Relaxed crystal structures

MgAs2O4 (P42/mbc), relaxed in r2SCAN+U:
{"group": "P4_2/mbc", "cell": {"a": 8.304, "c": 5.684}, "sites": [["Mg", "4d", 0, 0.5, 0.25], ["As", "8h", 0.1869, 0.1709, 0], ["O", "8g", 0.6837, 0.1837, 0.25], ["O", "8h", 0.1093, 0.6314, 0]]}

KMnO2 (Cmcm), relaxed in PBEsol:
{"group": "Cmcm", "cell": {"a": 6.221, "b": 8.938, "c": 5.029}, "sites": [["K", "4c", 0, 0.3538, 0.25], ["Mn", "4a", 0, 0, 0], ["O", "8g", 0.2008, 0.0612, 0.25]]}

RaMnO3 (P63/mmc), relaxed in r2SCAN+U:
{"group": "P6_3/mmc", "cell": {"a": 5.861, "c": 4.868}, "sites": [["Ra", "2d", "1/3", "2/3", 0.75], ["Mn", "2a", 0, 0, 0], ["O", "6h", 0.1446, 0.2892, 0.25]]}

KMn8O16 (P4/n), relaxed in PBEsol:
{"group": "P4/n", "origin": 2, "cell": {"a": 9.701, "c": 5.614}, "sites": [["K", "2c", 0.25, 0.25, 0.8729], ["Mn", "8g", 0.6002, 0.4181, 0.6248], ["Mn", "8g", 0.5986, 0.4163, 0.1252], ["O", "8g", 0.4052, 0.451, 0.6262], ["O", "8g", 0.4042, 0.4508, 0.1238], ["O", "8g", 0.7908, 0.4124, 0.6244], ["O", "8g", 0.7904, 0.4135, 0.1256]]}

KMn4O8 (I4/m), relaxed in PBEsol:
{"group": "I4/m", "cell": {"a": 9.667, "c": 2.827}, "sites": [["K", "2b", 0, 0, 0.5], ["Mn", "8h", 0.3499, 0.167, 0], ["O", "8h", 0.1534, 0.1981, 0], ["O", "8h", 0.5409, 0.1634, 0]]}

KMn8O16 (P1), relaxed in r2SCAN+U:
{"group": "P1", "cell": {"a": 7.053, "b": 7.129, "c": 5.726, "alpha": 78.36, "beta": 78.29, "gamma": 87.61}, "sites": [["K", "1a", -0.0041, -0.0028, 0.2513], ["Mn", "1a", 0.5102, 0.8139, 0.9185], ["Mn", "1a", 0.5113, 0.8195, 0.4168], ["Mn", "1a", 0.4844, 0.1823, 0.0811], ["Mn", "1a", 0.4807, 0.1814, 0.586], ["Mn", "1a", 0.1823, 0.5157, 0.8241], ["Mn", "1a", 0.1818, 0.5136, 0.3257], ["Mn", "1a", 0.8183, 0.4803, 0.1743], ["Mn", "1a", 0.8195, 0.4774, 0.6756], ["O", "1a", 0.3489, 0.0695, 0.8971], ["O", "1a", 0.355, 0.0511, 0.3965], ["O", "1a", 0.6374, 0.9536, 0.1064], ["O", "1a", 0.6356, 0.9536, 0.5982], ["O", "1a", 0.9558, 0.3547, 0.9236], ["O", "1a", 0.958, 0.3539, 0.4191], ["O", "1a", 0.0473, 0.6383, 0.078], ["O", "1a", 0.0456, 0.6367, 0.5782], ["O", "1a", 0.708, 0.6083, 0.9192], ["O", "1a", 0.7056, 0.6213, 0.4178], ["O", "1a", 0.2991, 0.3842, 0.0792], ["O", "1a", 0.2986, 0.3841, 0.578], ["O", "1a", 0.3717, 0.707, 0.7243], ["O", "1a", 0.3691, 0.7103, 0.2345], ["O", "1a", 0.6248, 0.2896, 0.2723], ["O", "1a", 0.6231, 0.2906, 0.7697]]}

MnTiO4 (P42/m), relaxed in r2SCAN+U:
{"group": "P4_2/m", "cell": {"a": 9.954, "c": 2.926}, "sites": [["Ti", "4j", 0.8401, 0.1676, 0], ["Mn", "4j", 0.6656, 0.6431, 0], ["O", "4j", 0.0357, 0.1711, 0], ["O", "4j", 0.645, 0.2111, 0], ["O", "4j", 0.6558, 0.4551, 0], ["O", "4j", 0.7054, 0.8315, 0]]}
